Relaxed structures from a DFT study of interstitial Li at the prismatic stacking fault on (11-20) in ZnO (P63mc)

They can include metastable forms and reference structures, such as a clean host or a free molecule. Learned potentials proposed many of the starting structures, and made any amorphous part.

A guest at one site (LiO120Zn120, charge +1), relaxed in r2SCAN:
241
Lattice="10.4233 0 0 0 11.2085 0 -2.6058 0 24.4823" pbc="T T T"
Zn 0.014 0.936 0.694
O 3.246 0.935 0.697
Zn 5.225 0.936 0.685
O 8.459 0.934 0.694
O 0.642 4.672 0.695
Zn 2.62 4.671 0.691
O 5.853 4.673 0.69
Zn 7.831 4.672 0.691
Zn 0.014 6.54 0.693
O 3.247 6.539 0.695
Zn 5.225 6.54 0.688
O 8.459 6.539 0.693
O 0.642 10.276 0.695
Zn 2.619 10.275 0.691
O 5.853 10.277 0.689
Zn 7.831 10.276 0.691
O 0.639 1.869 2.316
Zn 2.617 1.868 2.312
O 5.85 1.87 2.306
Zn 7.829 1.87 2.306
Zn 0.011 3.737 2.308
O 3.245 3.736 2.313
Zn 5.223 3.738 2.302
O 8.457 3.737 2.311
O 0.639 7.474 2.315
Zn 2.617 7.474 2.308
O 5.85 7.475 2.308
Zn 7.829 7.474 2.305
Zn 0.011 9.342 2.308
O 3.244 9.342 2.313
Zn 5.222 9.342 2.301
O 8.456 9.341 2.311
Zn 0.007 0.935 3.926
O 3.237 0.937 3.943
Zn 5.215 0.934 3.912
O 8.452 0.936 3.929
O 0.634 4.671 3.932
Zn 2.612 4.672 3.92
O 5.846 4.672 3.926
Zn 7.825 4.674 3.919
Zn 0.007 6.539 3.924
O 3.239 6.541 3.935
Zn 5.218 6.539 3.916
O 8.452 6.541 3.929
O 0.634 10.275 3.933
Zn 2.611 10.277 3.921
O 5.845 10.276 3.926
Zn 7.824 10.278 3.919
O 5.838 1.868 5.539
Zn 7.818 1.874 5.533
Zn 0 3.735 5.538
O 3.235 3.74 5.55
Zn 5.213 3.735 5.53
O 8.445 3.74 5.547
Zn 2.605 7.477 5.54
O 5.839 7.472 5.545
Zn 7.818 7.477 5.535
Zn -0.003 9.337 5.538
Zn 5.213 9.338 5.53
O 8.443 9.345 5.547
O 0.628 1.866 5.557
Zn 2.604 1.873 5.552
O 0.628 7.47 5.554
O 3.234 9.346 5.553
Zn 5.194 0.924 7.126
Zn 2.597 4.68 7.145
Zn 7.809 4.685 7.144
Zn 5.199 6.526 7.136
Zn 2.588 10.293 7.141
Zn 7.809 10.289 7.144
Zn -0.01 0.926 7.156
O 3.217 0.949 7.199
O 8.438 0.944 7.163
O 0.622 4.661 7.171
O 5.832 4.664 7.161
Zn -0.005 6.529 7.156
O 8.443 6.547 7.163
O 3.222 6.552 7.18
O 0.616 10.268 7.169
O 5.83 10.271 7.163
O 0.618 1.851 8.798
Zn 2.59 1.872 8.818
O 5.822 1.86 8.757
Zn 7.803 1.88 8.771
Zn -0.023 3.718 8.772
O 3.232 3.742 8.78
Zn 5.212 3.737 8.773
O 8.427 3.746 8.777
O 0.626 7.469 8.788
Zn 2.597 7.507 8.782
O 5.833 7.458 8.767
Zn 7.812 7.48 8.773
Zn -0.011 9.336 8.783
Zn 5.207 9.316 8.76
O 8.436 9.35 8.775
O 3.229 9.38 8.787
Zn 5.241 0.878 10.291
Zn 2.555 4.721 10.292
Zn -0.037 0.962 10.377
O 8.419 0.988 10.381
O 0.611 4.614 10.376
O 5.838 4.599 10.404
Zn 7.816 4.637 10.372
Zn -0.01 6.578 10.376
O 3.247 6.609 10.396
Zn 5.225 6.569 10.356
O 8.448 6.603 10.383
O 0.637 10.222 10.393
Zn 2.601 10.248 10.371
O 5.831 10.188 10.391
Zn 7.812 10.227 10.366
O 3.257 1.136 10.53
Li 3.806 2.628 11.678
Zn 7.775 0.978 12.244
O 5.782 1.055 12.212
O 3.297 4.434 12.158
Zn -0.022 4.63 12.248
Zn 2.609 6.546 12.243
O 5.853 6.646 12.237
Zn 7.834 6.595 12.25
O 3.232 10.132 12.233
Zn -0.069 10.197 12.246
O 8.396 10.212 12.246
O 0.536 0.962 12.274
O 8.433 4.618 12.251
Zn 5.285 4.739 12.307
O 0.65 6.577 12.25
Zn 5.209 10.261 12.266
Zn 2.435 0.72 12.392
O 3.237 1.864 13.75
O 0.601 3.744 13.849
O 3.23 7.402 13.845
Zn -0.015 7.464 13.848
O 0.61 9.337 13.839
Zn -0.071 1.889 13.867
Zn 5.238 1.864 13.904
O 8.383 1.855 13.854
Zn 2.561 3.745 13.863
O 5.815 3.749 13.868
Zn 7.799 3.736 13.856
Zn 5.207 7.499 13.861
O 8.433 7.466 13.858
Zn 2.58 9.258 13.861
Zn 7.792 9.329 13.864
O 5.813 9.369 13.86
Zn 2.599 0.939 15.448
O 3.204 10.268 15.435
O 0.623 0.948 15.451
O 5.821 0.93 15.493
Zn 7.802 0.913 15.498
O 3.217 4.65 15.458
Zn -0.026 4.682 15.487
Zn 5.195 4.687 15.502
O 8.425 4.662 15.472
O 0.613 6.542 15.47
Zn 2.583 6.515 15.498
O 5.825 6.549 15.467
Zn 7.803 6.529 15.486
Zn -0.01 10.285 15.47
Zn 5.181 10.276 15.498
O 8.437 10.265 15.469
Zn -0.002 1.867 17.092
O 3.225 1.861 17.056
Zn 5.203 1.876 17.119
O 8.442 1.864 17.085
O 0.619 3.738 17.081
Zn 2.593 3.729 17.101
O 5.832 3.739 17.091
Zn 7.812 3.73 17.103
Zn -0.009 7.48 17.097
O 3.227 7.475 17.077
Zn 5.206 7.475 17.103
O 8.437 7.469 17.086
O 0.621 9.347 17.074
Zn 2.596 9.344 17.087
O 5.833 9.342 17.088
Zn 7.813 9.336 17.1
O 0.631 0.935 18.698
Zn 2.607 0.934 18.701
O 5.842 0.934 18.71
Zn 7.822 0.933 18.718
O -1.977 4.669 18.705
Zn 0 4.673 18.713
O 3.234 4.671 18.695
Zn 5.212 4.674 18.722
O 0.629 6.541 18.7
Zn 2.606 6.541 18.711
O 5.84 6.539 18.705
Zn 7.819 6.537 18.716
O -1.977 10.274 18.703
Zn 0.001 10.276 18.709
O 3.236 10.276 18.691
Zn 5.214 10.275 18.719
O -1.969 1.869 20.323
Zn 0.009 1.869 20.326
O 3.24 1.869 20.308
Zn 5.219 1.869 20.335
O 0.635 3.737 20.318
Zn 2.613 3.738 20.326
O 5.847 3.736 20.324
Zn 7.826 3.736 20.332
O -1.97 7.473 20.322
Zn 0.008 7.474 20.328
O 3.241 7.475 20.317
Zn 5.219 7.474 20.332
O 0.636 9.342 20.316
Zn 2.614 9.343 20.322
O 5.848 9.34 20.323
Zn 7.826 9.341 20.331
O 0.64 0.935 21.938
Zn 2.618 0.937 21.936
O 5.852 0.934 21.942
Zn 7.83 0.935 21.947
O -1.966 4.672 21.941
Zn 0.012 4.671 21.943
O 3.245 4.673 21.935
Zn 5.223 4.672 21.947
O 0.64 6.539 21.938
Zn 2.617 6.541 21.941
O 5.852 6.538 21.94
Zn 7.83 6.54 21.946
O -1.965 10.276 21.94
Zn 0.013 10.275 21.941
O 3.245 10.277 21.932
Zn 5.223 10.275 21.945
O -1.964 1.87 23.56
Zn 0.015 1.868 23.559
O 3.247 1.87 23.551
Zn 5.225 1.869 23.561
O 0.642 3.736 23.557
Zn 2.619 3.738 23.556
O 5.854 3.736 23.558
Zn 7.832 3.737 23.561
O -1.964 7.475 23.559
Zn 0.014 7.473 23.559
O 3.247 7.475 23.554
Zn 5.226 7.474 23.56
O 0.642 9.341 23.556
Zn 2.62 9.343 23.554
O 5.854 9.341 23.558
Zn 7.832 9.342 23.56

A guest at one site (LiO120Zn120, charge +1), relaxed in r2SCAN:
241
Lattice="10.4233 0 0 0 11.2085 0 -2.6058 0 24.4823" pbc="T T T"
Zn 0.012 0.935 0.69
O 3.244 0.934 0.695
Zn 5.223 0.935 0.683
O 8.457 0.934 0.692
O 0.64 4.671 0.696
Zn 2.618 4.669 0.693
O 5.851 4.673 0.687
Zn 7.829 4.672 0.687
Zn 0.012 6.539 0.692
O 3.244 6.538 0.697
Zn 5.223 6.54 0.684
O 8.457 6.538 0.693
O 0.639 10.276 0.695
Zn 2.617 10.274 0.689
O 5.851 10.276 0.69
Zn 7.829 10.275 0.687
O 0.635 1.869 2.314
Zn 2.612 1.868 2.304
O 5.846 1.87 2.306
Zn 7.825 1.87 2.3
Zn 0.009 3.737 2.307
O 3.24 3.737 2.322
Zn 5.218 3.737 2.294
O 8.454 3.737 2.31
O 0.636 7.473 2.316
Zn 2.613 7.471 2.308
O 5.847 7.475 2.307
Zn 7.826 7.474 2.302
Zn 0.008 9.341 2.304
O 3.241 9.34 2.314
Zn 5.219 9.341 2.299
O 8.453 9.341 2.311
Zn 0 0.933 3.92
O 3.233 0.935 3.935
Zn 5.212 0.932 3.909
O 8.446 0.937 3.927
O 0.631 4.671 3.935
Zn 2.607 4.672 3.93
O 5.842 4.672 3.92
Zn 7.821 4.674 3.915
Zn 0.001 6.539 3.924
O 3.235 6.539 3.94
Zn 5.214 6.54 3.912
O 8.447 6.541 3.929
O 0.629 10.274 3.933
Zn 2.606 10.273 3.919
O 5.84 10.275 3.926
Zn 7.819 10.278 3.916
Zn 2.594 1.877 5.53
O 5.831 1.867 5.539
Zn 7.811 1.876 5.529
Zn -0.002 3.739 5.54
Zn 5.202 3.73 5.512
O 8.442 3.742 5.547
Zn 2.596 7.47 5.544
O 5.832 7.473 5.543
Zn 7.813 7.478 5.533
Zn -0.009 9.335 5.535
Zn 5.206 9.339 5.528
O 8.437 9.345 5.546
O 0.619 1.869 5.551
O 3.225 3.745 5.574
O 0.621 7.467 5.558
O 3.227 9.34 5.553
Zn -0.026 0.924 7.145
Zn 5.195 0.919 7.129
O 5.821 4.676 7.137
Zn 7.802 4.693 7.135
Zn 5.181 6.539 7.132
Zn 2.584 10.3 7.133
Zn 7.803 10.286 7.146
O 8.426 0.944 7.16
O 3.217 0.957 7.173
O 0.623 4.658 7.181
Zn 2.599 4.667 7.183
Zn -0.01 6.529 7.162
O 3.204 6.546 7.196
O 8.437 6.55 7.163
O 0.613 10.272 7.162
O 5.825 10.265 7.164
Zn 5.238 3.742 8.727
O 0.601 1.862 8.783
Zn 2.561 1.861 8.768
O 5.815 1.857 8.763
Zn 7.799 1.87 8.776
Zn -0.071 3.717 8.765
O 8.382 3.751 8.778
O 5.813 7.445 8.771
O 0.61 7.477 8.793
Zn 7.792 7.486 8.768
Zn 2.58 7.556 8.769
Zn 5.207 9.315 8.77
O 8.433 9.349 8.774
Zn -0.015 9.351 8.783
O 3.23 9.413 8.786
O 3.237 3.742 8.882
Zn 2.434 4.885 10.239
Zn 5.285 0.866 10.323
Zn -0.022 0.976 10.384
O 8.434 0.987 10.38
O 0.536 4.645 10.358
O 5.781 4.551 10.419
Zn 7.774 4.628 10.388
Zn -0.07 6.618 10.385
Zn 5.209 6.554 10.364
O 8.396 6.603 10.385
O 3.231 6.683 10.397
O 0.65 10.237 10.382
O 5.853 10.168 10.394
Zn 7.835 10.219 10.382
Zn 2.61 10.267 10.388
O 3.298 1.172 10.473
Li 3.808 2.978 10.953
O 3.257 4.47 12.101
O 5.839 1.007 12.227
O 0.637 6.593 12.239
O 5.831 6.628 12.24
O 3.247 10.205 12.235
O 8.449 10.212 12.249
Zn 2.555 0.885 12.338
O 0.611 0.992 12.255
Zn 7.816 0.969 12.26
Zn -0.037 4.645 12.255
O 8.418 4.619 12.251
Zn 5.241 4.729 12.341
Zn 2.6 6.568 12.26
Zn 7.812 6.588 12.266
Zn -0.009 10.236 12.256
Zn 5.225 10.246 12.275
Zn 2.59 3.735 13.813
O 0.618 3.756 13.834
O 3.229 7.435 13.844
Zn -0.012 7.479 13.849
O 0.626 9.346 13.844
Zn 2.597 9.308 13.849
Zn -0.023 1.889 13.859
O 3.232 1.865 13.85
Zn 5.212 1.87 13.857
O 8.427 1.86 13.854
O 5.822 3.747 13.874
Zn 7.803 3.726 13.861
Zn 5.207 7.499 13.87
O 8.435 7.465 13.857
Zn 7.812 9.335 13.86
O 5.833 9.358 13.864
O 3.217 4.658 15.432
O 0.622 0.946 15.461
Zn 2.597 0.927 15.486
O 5.832 0.942 15.469
Zn 7.809 0.922 15.488
Zn -0.011 4.681 15.476
Zn 5.194 4.682 15.505
O 8.437 4.662 15.469
O 0.616 6.547 15.464
Zn 2.588 6.523 15.49
O 5.83 6.545 15.468
Zn 7.809 6.526 15.488
Zn -0.005 10.286 15.476
O 3.222 10.264 15.451
Zn 5.199 10.29 15.494
O 8.442 10.269 15.469
Zn -0.001 1.872 17.094
O 3.234 1.867 17.081
Zn 5.212 1.872 17.1
O 8.445 1.866 17.085
O 0.627 3.74 17.076
Zn 2.604 3.733 17.079
O 5.838 3.739 17.092
Zn 7.818 3.733 17.099
Zn -0.004 7.479 17.095
O 3.233 7.47 17.077
Zn 5.212 7.477 17.1
O 8.442 7.471 17.085
O 0.627 9.345 17.078
Zn 2.604 9.338 17.09
O 5.839 9.344 17.086
Zn 7.818 9.339 17.097
O 0.634 0.936 18.7
Zn 2.611 0.934 18.71
O 5.846 0.934 18.704
Zn 7.824 0.933 18.714
O -1.971 4.671 18.704
Zn 0.007 4.672 18.707
O 3.236 4.67 18.687
Zn 5.215 4.673 18.718
O 0.633 6.541 18.7
Zn 2.61 6.539 18.709
O 5.845 6.539 18.704
Zn 7.823 6.537 18.714
O -1.972 10.275 18.704
Zn 0.006 10.276 18.709
O 3.239 10.275 18.696
Zn 5.217 10.276 18.715
O -1.967 1.87 20.322
Zn 0.011 1.87 20.325
O 3.244 1.871 20.317
Zn 5.222 1.869 20.328
O 0.638 3.738 20.318
Zn 2.616 3.738 20.317
O 5.85 3.736 20.323
Zn 7.829 3.737 20.328
O -1.968 7.473 20.322
Zn 0.01 7.473 20.326
O 3.244 7.473 20.316
Zn 5.222 7.474 20.328
O 0.638 9.341 20.318
Zn 2.616 9.341 20.322
O 5.85 9.34 20.322
Zn 7.828 9.341 20.328
O 0.641 0.934 21.938
Zn 2.619 0.936 21.938
O 5.853 0.934 21.939
Zn 7.831 0.935 21.942
O -1.964 4.672 21.941
Zn 0.014 4.67 21.941
O 3.246 4.672 21.932
Zn 5.224 4.671 21.942
O 0.64 6.538 21.939
Zn 2.618 6.54 21.938
O 5.853 6.538 21.94
Zn 7.831 6.539 21.943
O -1.965 10.276 21.94
Zn 0.013 10.275 21.94
O 3.246 10.276 21.935
Zn 5.224 10.275 21.942
Zn 2.619 3.738 23.55
O -1.965 1.87 23.559
Zn 0.013 1.868 23.556
O 3.247 1.871 23.553
Zn 5.225 1.869 23.555
O 0.641 3.737 23.559
O 5.853 3.736 23.557
Zn 7.832 3.738 23.558
O -1.965 7.474 23.56
Zn 0.013 7.472 23.558
O 3.247 7.474 23.554
Zn 5.225 7.473 23.556
O 0.641 9.34 23.557
Zn 2.619 9.342 23.552
O 5.853 9.34 23.557
Zn 7.831 9.341 23.557

A guest at one site (LiO120Zn120, charge +1), relaxed in r2SCAN:
241
Lattice="10.4233 0 0 0 11.2085 0 -2.6058 0 24.4823" pbc="T T T"
Zn 5.274 0.789 0.693
O 8.364 0.927 0.693
Zn 10.342 0.93 0.693
O 3.236 1.033 0.693
Li 3.963 2.807 0.693
O 5.752 4.617 0.693
O 0.542 4.676 0.693
Zn 7.756 4.672 0.693
Zn 2.479 4.783 0.693
Zn 5.181 6.522 0.693
O 8.385 6.533 0.693
Zn -0.066 6.564 0.693
O 3.202 6.575 0.693
O 5.834 10.181 0.693
Zn 7.819 10.236 0.693
O 0.609 10.297 0.693
Zn 2.587 10.329 0.693
O 3.239 3.695 2.229
O 0.541 1.866 2.314
O 5.754 1.885 2.273
Zn 7.757 1.867 2.318
Zn -0.079 3.74 2.319
O 8.366 3.741 2.318
O 5.81 7.441 2.315
O 0.601 7.475 2.303
Zn 2.575 7.507 2.319
Zn 7.791 7.469 2.326
Zn -0.016 9.346 2.315
Zn 5.18 9.302 2.338
O 8.429 9.333 2.32
O 3.204 9.375 2.302
Zn 2.478 1.82 2.407
Zn 5.277 3.803 2.44
Zn 5.184 0.934 3.932
O 8.389 0.94 3.924
O 0.618 4.658 3.907
Zn 2.596 4.654 3.893
Zn -0.003 6.537 3.933
O 3.207 6.528 3.907
O 8.442 6.549 3.935
O 0.602 10.278 3.93
O 5.811 10.276 3.92
Zn 7.791 10.268 3.939
Zn -0.062 0.921 3.957
O 3.206 0.926 3.953
O 5.843 4.707 4.009
Zn 7.829 4.69 3.973
Zn 5.182 6.566 3.966
Zn 2.577 10.263 3.954
O 0.61 1.861 5.543
O 5.819 1.866 5.538
O 3.216 3.739 5.519
O 0.622 7.467 5.544
O 3.224 9.332 5.548
O 8.434 9.35 5.548
Zn 2.584 1.871 5.58
Zn 7.798 1.876 5.565
Zn 0.002 3.734 5.553
Zn 5.19 3.727 5.605
O 8.447 3.736 5.56
Zn 2.597 7.463 5.552
O 5.834 7.486 5.56
Zn 7.814 7.482 5.563
Zn -0.012 9.332 5.559
Zn 5.202 9.35 5.564
Zn -0.007 0.922 7.174
O 3.233 0.938 7.169
Zn 5.208 0.925 7.173
O 8.442 0.944 7.164
O 0.631 4.663 7.159
Zn 2.605 4.681 7.159
O 5.844 4.669 7.184
Zn 7.82 4.683 7.181
Zn -0.001 6.528 7.17
O 3.239 6.542 7.157
Zn 5.215 6.534 7.179
O 8.448 6.547 7.166
O 0.627 10.267 7.161
Zn 2.601 10.28 7.171
O 5.84 10.274 7.167
Zn 7.816 10.287 7.174
O 0.645 1.86 8.774
Zn 2.619 1.877 8.804
O 5.857 1.863 8.775
Zn 7.833 1.88 8.803
Zn 0.018 3.729 8.798
O 3.25 3.745 8.766
Zn 5.225 3.728 8.814
O 8.467 3.745 8.782
O 0.648 7.464 8.774
Zn 2.624 7.48 8.794
O 5.861 7.469 8.782
Zn 7.836 7.484 8.803
Zn 0.017 9.331 8.8
O 3.252 9.347 8.775
Zn 5.228 9.334 8.802
O 8.465 9.351 8.777
Zn 0.039 0.969 10.382
O 3.282 0.993 10.385
Zn 5.252 0.969 10.383
O 8.493 0.994 10.386
O 0.677 4.613 10.383
Zn 2.646 4.638 10.375
O 5.89 4.614 10.391
Zn 7.86 4.637 10.387
Zn 0.041 6.574 10.382
O 3.283 6.597 10.38
Zn 5.253 6.576 10.386
O 8.495 6.599 10.387
O 0.676 10.217 10.384
Zn 2.646 10.24 10.382
O 5.888 10.219 10.386
Zn 7.858 10.241 10.384
O 0.678 0.995 12.248
O 5.89 0.995 12.248
O 3.284 4.612 12.242
O 0.68 6.599 12.248
O 3.284 10.217 12.247
O 8.496 10.217 12.25
Zn 2.648 0.968 12.257
Zn 7.86 0.969 12.258
Zn 0.044 4.639 12.258
Zn 5.254 4.64 12.26
O 8.498 4.614 12.252
Zn 2.649 6.573 12.253
O 5.891 6.6 12.251
Zn 7.861 6.574 12.259
Zn 0.043 10.242 12.257
Zn 5.254 10.243 12.258
Zn 0.023 1.879 13.838
Zn 5.235 1.88 13.839
Zn 2.628 3.728 13.833
Zn 7.842 3.729 13.842
Zn 0.025 7.482 13.841
Zn 5.236 7.485 13.841
Zn 2.629 9.332 13.838
Zn 7.842 9.333 13.841
O 3.26 1.862 13.856
O 8.471 1.862 13.858
O 0.653 3.746 13.859
O 5.867 3.746 13.857
O 3.26 7.466 13.853
O 8.473 7.466 13.859
O 0.654 9.35 13.857
O 5.866 9.352 13.857
O 0.641 0.942 15.467
Zn 2.616 0.925 15.466
O 5.852 0.943 15.469
Zn 7.827 0.925 15.468
Zn 0.011 4.682 15.471
O 3.247 4.667 15.46
Zn 5.223 4.684 15.465
O 8.459 4.665 15.473
O 0.641 6.546 15.471
Zn 2.616 6.531 15.463
O 5.854 6.548 15.469
Zn 7.83 6.53 15.47
Zn 0.01 10.285 15.468
O 3.247 10.27 15.467
Zn 5.222 10.287 15.467
O 8.458 10.269 15.471
Zn 0.004 1.872 17.073
O 3.239 1.869 17.086
Zn 5.217 1.875 17.075
O 8.45 1.867 17.088
O 0.632 3.739 17.095
Zn 2.609 3.735 17.062
O 5.848 3.74 17.081
Zn 7.825 3.735 17.081
Zn 0.008 7.474 17.082
O 3.242 7.475 17.079
Zn 5.219 7.479 17.076
O 8.453 7.47 17.09
O 0.634 9.342 17.086
Zn 2.611 9.341 17.075
O 5.847 9.346 17.086
Zn 7.824 9.337 17.079
O 0.625 0.932 18.699
Zn 2.603 0.935 18.691
O 5.833 0.939 18.704
Zn 7.811 0.931 18.691
O -1.977 4.67 18.71
Zn -0.001 4.672 18.705
O 3.235 4.676 18.684
Zn 5.214 4.675 18.685
O 0.631 6.536 18.71
Zn 2.609 6.544 18.685
O 5.839 6.542 18.703
Zn 7.817 6.538 18.696
O -1.981 10.274 18.708
Zn -0.004 10.271 18.693
O 3.232 10.281 18.701
Zn 5.21 10.279 18.691
O -1.997 1.864 20.327
Zn -0.022 1.869 20.288
O 3.212 1.87 20.331
Zn 5.192 1.873 20.304
O 0.609 3.737 20.35
Zn 2.584 3.731 20.263
O 5.84 3.733 20.31
Zn 7.818 3.738 20.316
O -1.985 7.47 20.326
Zn -0.01 7.46 20.316
O 3.227 7.489 20.309
Zn 5.207 7.48 20.306
O 0.617 9.329 20.321
O 5.828 9.348 20.322
Zn 7.805 9.336 20.31
Zn 2.595 9.354 20.304
O 0.599 0.925 21.915
Zn 2.578 0.936 21.936
O 5.783 0.939 21.945
Zn 7.755 0.923 21.911
O 3.237 4.708 21.859
Zn 5.222 4.689 21.896
O 5.835 6.548 21.934
Zn 7.814 6.539 21.935
Zn 2.576 6.568 21.902
O -2.005 10.28 21.939
Zn -0.03 10.262 21.914
O 3.205 10.278 21.949
Zn 5.185 10.268 21.93
O -1.988 4.66 21.962
Zn -0.01 4.653 21.974
O 0.601 6.527 21.961
Zn 2.671 3.804 23.428
Zn -0.128 1.82 23.461
Zn 7.738 3.74 23.55
Zn -0.031 7.507 23.549
Zn 5.185 7.469 23.542
Zn 2.573 9.303 23.53
O 5.823 9.333 23.549
O -2.065 1.866 23.555
O 3.147 1.886 23.595
Zn 5.151 1.867 23.551
O 0.633 3.694 23.639
O 5.76 3.741 23.551
O 3.204 7.442 23.554
O -2.005 7.476 23.566
Zn 7.801 9.347 23.554
O 0.598 9.375 23.566

A guest at one site (LiO120Zn120, charge +1), relaxed in r2SCAN:
241
Lattice="10.4233 0 0 0 11.2085 0 -2.6058 0 24.4823" pbc="T T T"
O 3.242 6.493 0.611
Zn -0.013 0.937 0.697
Zn 5.183 0.893 0.721
O 8.432 0.923 0.702
O 3.208 0.965 0.684
O 0.545 4.664 0.697
O 5.757 4.684 0.656
Zn 7.761 4.665 0.701
Zn -0.076 6.538 0.701
O 8.37 6.54 0.701
O 5.813 10.24 0.697
O 0.604 10.274 0.685
Zn 2.578 10.305 0.701
Zn 7.794 10.267 0.709
Zn 2.482 4.619 0.79
Zn 5.281 6.602 0.823
O 0.605 1.868 2.312
Zn 2.58 1.852 2.337
O 5.815 1.867 2.302
Zn 7.795 1.857 2.321
Zn -0.058 3.721 2.34
O 3.209 3.723 2.335
Zn 5.187 3.733 2.314
O 8.393 3.737 2.307
O 0.621 7.458 2.289
Zn 2.599 7.451 2.276
Zn 0 9.336 2.316
O 3.21 9.326 2.289
O 8.445 9.347 2.317
Zn 5.186 9.366 2.348
O 5.847 7.506 2.392
Zn 7.832 7.488 2.356
Zn -0.009 0.924 3.941
O 3.227 0.919 3.929
Zn 5.204 0.942 3.946
O 8.437 0.938 3.93
O 0.613 4.661 3.925
O 5.822 4.666 3.92
Zn 7.801 4.671 3.948
Zn 0.004 6.534 3.935
O 3.218 6.536 3.9
O 8.449 6.532 3.942
O 0.624 10.266 3.925
Zn 2.599 10.259 3.935
O 5.837 10.286 3.942
Zn 7.816 10.278 3.946
Zn 2.587 4.667 3.962
Zn 5.193 6.528 3.987
O 0.628 1.86 5.545
O 8.443 3.737 5.548
O 0.632 7.465 5.542
Zn 2.608 7.471 5.546
O 3.24 9.334 5.541
O 8.449 9.34 5.549
Zn 2.605 1.862 5.558
O 5.841 1.867 5.551
Zn 7.819 1.869 5.561
Zn -0.003 3.726 5.56
O 3.234 3.731 5.552
Zn 5.212 3.73 5.56
O 5.845 7.471 5.568
Zn 7.824 7.474 5.567
Zn 0.003 9.332 5.556
Zn 5.218 9.339 5.565
Zn 0.009 0.918 7.168
O 3.244 0.934 7.162
Zn 5.22 0.922 7.171
O 8.457 0.938 7.165
O 0.637 4.658 7.163
Zn 2.611 4.675 7.174
O 5.849 4.661 7.164
Zn 7.825 4.678 7.172
Zn 0.01 6.524 7.167
O 3.242 6.54 7.154
Zn 5.218 6.524 7.184
O 8.458 6.541 7.17
O 0.64 10.262 7.162
Zn 2.615 10.278 7.164
O 5.852 10.267 7.17
Zn 7.828 10.283 7.172
O 0.654 1.855 8.776
Zn 2.629 1.871 8.795
O 5.866 1.857 8.777
Zn 7.842 1.873 8.799
Zn 0.023 3.722 8.797
O 3.26 3.738 8.776
Zn 5.236 3.722 8.798
O 8.471 3.74 8.778
O 0.655 7.459 8.775
Zn 2.629 7.477 8.791
O 5.867 7.463 8.783
Zn 7.843 7.479 8.802
Zn 0.025 9.327 8.796
O 3.26 9.343 8.773
Zn 5.236 9.329 8.8
O 8.473 9.345 8.778
Zn 0.046 0.963 10.379
O 3.287 0.988 10.383
Zn 5.257 0.964 10.38
O 8.499 0.989 10.386
O 0.681 4.608 10.384
Zn 2.651 4.63 10.379
O 5.892 4.608 10.385
Zn 7.862 4.633 10.381
Zn 0.046 6.568 10.379
O 3.286 6.591 10.379
Zn 5.256 6.568 10.383
O 8.5 6.593 10.388
O 0.682 10.21 10.385
Zn 2.651 10.236 10.376
O 5.894 10.213 10.386
Zn 7.864 10.237 10.381
O 0.682 0.987 12.249
O 5.893 0.99 12.249
O 3.287 4.609 12.248
Zn 2.649 6.569 12.247
O 5.894 6.592 12.249
O 3.288 10.212 12.245
Zn 2.651 0.963 12.252
Zn 7.863 0.964 12.255
Zn 0.044 4.631 12.252
Zn 5.257 4.631 12.254
O 8.498 4.606 12.25
O 0.68 6.592 12.251
Zn 7.864 6.568 12.257
Zn 0.046 10.235 12.255
Zn 5.258 10.237 12.254
O 8.5 10.211 12.25
Zn 0.024 1.871 13.836
Zn 5.235 1.873 13.836
Zn 2.63 3.723 13.834
Zn 7.84 3.721 13.837
Zn 0.024 7.476 13.84
O 3.26 7.462 13.848
Zn 5.236 7.479 13.834
Zn 2.63 9.329 13.832
Zn 7.843 9.327 13.838
O 3.26 1.857 13.855
O 8.472 1.855 13.859
O 0.654 3.739 13.855
O 5.865 3.74 13.857
O 8.473 7.459 13.861
O 0.654 9.343 13.859
O 5.868 9.345 13.857
Zn 2.612 6.524 15.448
O 0.638 0.934 15.47
Zn 2.614 0.922 15.461
O 5.851 0.938 15.469
Zn 7.827 0.918 15.465
Zn 0.006 4.675 15.459
O 3.243 4.661 15.469
Zn 5.219 4.678 15.462
O 8.454 4.658 15.471
O 0.636 6.54 15.478
O 5.852 6.541 15.465
Zn 7.827 6.524 15.468
Zn 0.01 10.277 15.468
O 3.246 10.267 15.463
Zn 5.222 10.283 15.462
O 8.458 10.262 15.473
Zn -0.001 1.862 17.075
O 3.235 1.867 17.082
Zn 5.213 1.869 17.073
O 8.446 1.86 17.089
O 0.628 3.731 17.08
Zn 2.606 3.73 17.073
O 5.837 3.737 17.086
Zn 7.814 3.726 17.074
Zn 0.002 7.471 17.086
O 3.239 7.47 17.065
Zn 5.218 7.474 17.067
O 8.45 7.465 17.092
O 0.634 9.334 17.091
Zn 2.612 9.339 17.067
O 5.843 9.34 17.085
Zn 7.82 9.332 17.078
Zn 2.587 6.528 18.646
O 0.621 0.919 18.703
Zn 2.598 0.942 18.687
O 5.831 0.937 18.704
Zn 7.808 0.924 18.693
Zn -0.018 4.667 18.67
O 3.216 4.666 18.713
Zn 5.195 4.671 18.686
O 8.43 4.661 18.709
O 0.613 6.536 18.732
O 5.843 6.531 18.692
Zn 7.822 6.534 18.698
O -1.982 10.266 18.708
Zn -0.006 10.259 18.698
O 3.231 10.285 18.691
Zn 5.21 10.278 18.688
O 3.241 7.506 20.241
O -2.001 1.868 20.321
Zn -0.026 1.852 20.296
O 3.209 1.867 20.331
Zn 5.189 1.857 20.312
O 0.603 3.723 20.298
Zn 2.581 3.733 20.319
O 5.787 3.737 20.327
Zn 7.759 3.72 20.294
O -1.984 7.458 20.344
Zn 5.226 7.488 20.278
O 0.605 9.326 20.343
O 5.839 9.347 20.317
Zn 7.818 9.336 20.318
Zn 2.58 9.366 20.285
Zn -0.007 7.451 20.357
Zn -0.124 4.619 21.843
Zn 2.675 6.602 21.81
Zn 2.577 0.893 21.912
O 5.826 0.923 21.932
Zn 7.805 0.937 21.936
O 0.602 0.965 21.949
O -2.061 4.664 21.937
Zn 5.155 4.665 21.933
O 5.764 6.54 21.933
Zn 7.742 6.538 21.932
O 3.208 10.24 21.936
O -2.001 10.274 21.948
Zn -0.027 10.305 21.932
Zn 5.188 10.267 21.925
O 3.151 4.684 21.977
O 0.637 6.493 22.022
O 3.232 1.771 23.558
Zn 5.217 1.826 23.558
O -1.994 1.887 23.558
Zn -0.016 1.919 23.558
Zn 2.671 3.588 23.558
O 5.761 3.726 23.558
Zn 7.74 3.729 23.558
O 0.634 3.831 23.558
Li 1.36 5.606 23.558
O 3.15 7.416 23.558
O -2.061 7.474 23.558
Zn 5.154 7.47 23.558
Zn -0.124 7.582 23.558
Zn 2.578 9.321 23.558
O 5.782 9.331 23.558
O 0.6 9.374 23.558
Zn 7.755 9.362 23.558
